Relaxed structures from a DFT study of CH3CHI adsorbed on Rh(111)

They can include metastable forms and reference structures, such as a clean host or a free molecule. Learned potentials proposed many of the starting structures, and made any amorphous part.

A slab (C2H4IRh64), relaxed in rev-vdW-DF2 with the first 32 atoms held:
71
Lattice="10.7803 0 0 -5.3901 9.336 0 0 0 25" pbc="T T F"
Rh 0 1.556 6
Rh 2.695 1.556 6
Rh 5.39 1.556 6
Rh 8.085 1.556 6
Rh -1.347 3.89 6
Rh 1.347 3.89 6
Rh 4.043 3.89 6
Rh 6.738 3.89 6
Rh -2.695 6.224 6
Rh 0 6.224 6
Rh 2.695 6.224 6
Rh 5.39 6.224 6
Rh -4.043 8.558 6
Rh -1.348 8.558 6
Rh 1.348 8.558 6
Rh 4.043 8.558 6
Rh 1.347 0.778 8.2
Rh 4.043 0.778 8.2
Rh 6.738 0.778 8.2
Rh 9.433 0.778 8.2
Rh 0 3.112 8.2
Rh 2.695 3.112 8.2
Rh 5.39 3.112 8.2
Rh 8.085 3.112 8.2
Rh -1.347 5.446 8.2
Rh 1.347 5.446 8.2
Rh 4.043 5.446 8.2
Rh 6.738 5.446 8.2
Rh -2.695 7.78 8.2
Rh 0 7.78 8.2
Rh 2.695 7.78 8.2
Rh 5.39 7.78 8.2
Rh 5.397 0.001 10.383
Rh 8.072 0.002 10.38
Rh 10.766 0.003 10.361
Rh 1.34 2.34 10.355
Rh 4.048 2.329 10.374
Rh 6.733 2.327 10.372
Rh 9.421 2.333 10.377
Rh -0.002 4.671 10.358
Rh 2.689 4.676 10.362
Rh 5.391 4.668 10.362
Rh 8.081 4.668 10.365
Rh -4.044 7.005 10.363
Rh -1.341 7.005 10.366
Rh 1.334 7.03 10.398
Rh 4.028 7.007 10.369
Rh -2.693 9.334 10.36
Rh 0.006 1.561 12.523
Rh 2.666 1.566 12.526
Rh -1.339 3.914 12.523
Rh 1.339 3.881 12.518
Rh 4.029 3.896 12.519
Rh 6.731 3.925 12.535
Rh -2.711 6.227 12.529
Rh 2.731 6.201 12.54
Rh 5.394 6.23 12.526
Rh 4.062 8.547 12.531
Rh -4.061 8.566 12.526
Rh -1.414 8.57 12.517
Rh 5.323 1.592 12.568
Rh 8.129 1.579 12.551
Rh -0.013 6.211 12.617
Rh 1.323 8.488 12.773
C 0.633 7.189 14.244
I 6.758 1.135 14.743
H 2.529 6.127 14.715
H -0.212 7.643 14.797
C 1.629 6.582 15.198
H 1.151 5.774 15.78
H 2.009 7.342 15.904

A slab (C2H4IRh64), relaxed in rev-vdW-DF2 with the first 32 atoms held:
71
Lattice="10.7803 0 0 -5.3901 9.336 0 0 0 25" pbc="T T F"
Rh 0 1.556 6
Rh 2.695 1.556 6
Rh 5.39 1.556 6
Rh 8.085 1.556 6
Rh -1.347 3.89 6
Rh 1.347 3.89 6
Rh 4.043 3.89 6
Rh 6.738 3.89 6
Rh -2.695 6.224 6
Rh 0 6.224 6
Rh 2.695 6.224 6
Rh 5.39 6.224 6
Rh -4.043 8.558 6
Rh -1.348 8.558 6
Rh 1.348 8.558 6
Rh 4.043 8.558 6
Rh 1.347 0.778 8.2
Rh 4.043 0.778 8.2
Rh 6.738 0.778 8.2
Rh 9.433 0.778 8.2
Rh 0 3.112 8.2
Rh 2.695 3.112 8.2
Rh 5.39 3.112 8.2
Rh 8.085 3.112 8.2
Rh -1.347 5.446 8.2
Rh 1.347 5.446 8.2
Rh 4.043 5.446 8.2
Rh 6.738 5.446 8.2
Rh -2.695 7.78 8.2
Rh 0 7.78 8.2
Rh 2.695 7.78 8.2
Rh 5.39 7.78 8.2
Rh 2.687 0 10.365
Rh 5.379 0.005 10.365
Rh 8.078 0.005 10.36
Rh 1.342 2.337 10.363
Rh 4.038 2.344 10.367
Rh 6.733 2.344 10.376
Rh 9.425 2.336 10.356
Rh -0.01 4.672 10.362
Rh 2.693 4.671 10.364
Rh 5.396 4.672 10.386
Rh 8.081 4.67 10.377
Rh -1.366 6.999 10.386
Rh 1.339 7.004 10.361
Rh 4.037 7.005 10.36
Rh 6.734 6.993 10.387
Rh 5.386 9.334 10.363
Rh 8.079 1.542 12.527
Rh -0.004 1.558 12.528
Rh 2.687 1.561 12.53
Rh 5.376 1.558 12.532
Rh -1.309 3.866 12.536
Rh 1.346 3.892 12.531
Rh 4.022 3.887 12.535
Rh 0.011 6.235 12.528
Rh 2.667 6.231 12.526
Rh -4.053 8.583 12.531
Rh -1.354 8.574 12.532
Rh 1.334 8.566 12.527
Rh 4.023 8.578 12.523
Rh 6.724 3.869 12.586
Rh -2.693 6.25 12.603
Rh 5.328 6.259 12.555
H 5.048 6.235 14.343
I 7.923 4.818 14.871
H 6.058 7.405 15.293
C 5.479 6.495 15.503
C 6.195 5.379 15.984
H 4.54 6.71 16.033
H 5.711 4.501 16.418

A slab (C2H4IRh64), relaxed in rev-vdW-DF2 with the first 32 atoms held:
71
Lattice="10.7803 0 0 -5.3901 9.336 0 0 0 25" pbc="T T F"
Rh 0 1.556 6
Rh 2.695 1.556 6
Rh 5.39 1.556 6
Rh 8.085 1.556 6
Rh -1.347 3.89 6
Rh 1.347 3.89 6
Rh 4.043 3.89 6
Rh 6.738 3.89 6
Rh -2.695 6.224 6
Rh 0 6.224 6
Rh 2.695 6.224 6
Rh 5.39 6.224 6
Rh -4.043 8.558 6
Rh -1.348 8.558 6
Rh 1.348 8.558 6
Rh 4.043 8.558 6
Rh 1.347 0.778 8.2
Rh 4.043 0.778 8.2
Rh 6.738 0.778 8.2
Rh 9.433 0.778 8.2
Rh 0 3.112 8.2
Rh 2.695 3.112 8.2
Rh 5.39 3.112 8.2
Rh 8.085 3.112 8.2
Rh -1.347 5.446 8.2
Rh 1.347 5.446 8.2
Rh 4.043 5.446 8.2
Rh 6.738 5.446 8.2
Rh -2.695 7.78 8.2
Rh 0 7.78 8.2
Rh 2.695 7.78 8.2
Rh 5.39 7.78 8.2
Rh 2.689 0 10.355
Rh 5.39 0.002 10.361
Rh 8.083 0.024 10.402
Rh 10.768 0 10.366
Rh -1.349 2.347 10.363
Rh 1.341 2.34 10.364
Rh 4.044 2.344 10.377
Rh 6.732 2.351 10.368
Rh 0.002 4.669 10.354
Rh 2.695 4.672 10.377
Rh 5.377 4.674 10.365
Rh 8.078 4.662 10.371
Rh -1.352 6.996 10.36
Rh 1.356 6.996 10.378
Rh 4.033 7 10.377
Rh 6.725 6.992 10.378
Rh 0.035 1.529 12.531
Rh 2.688 1.544 12.521
Rh 5.35 1.518 12.528
Rh 1.296 3.87 12.532
Rh -0.036 6.204 12.527
Rh -2.69 6.263 12.528
Rh -1.35 8.549 12.526
Rh -4.04 8.56 12.524
Rh 1.323 8.553 12.527
Rh 4.043 8.57 12.534
Rh 8.085 1.522 12.6
Rh 4.05 3.831 12.565
Rh -1.352 3.873 12.628
Rh 6.751 3.863 12.629
Rh 2.631 6.243 12.573
Rh 5.442 6.229 12.565
C 8.09 3.224 13.995
H 8.12 2.01 14.263
I 4.024 5.448 14.692
C 8.059 3.773 15.406
H -2.751 4.872 15.389
H 7.169 3.407 15.947
H -1.827 3.454 15.967
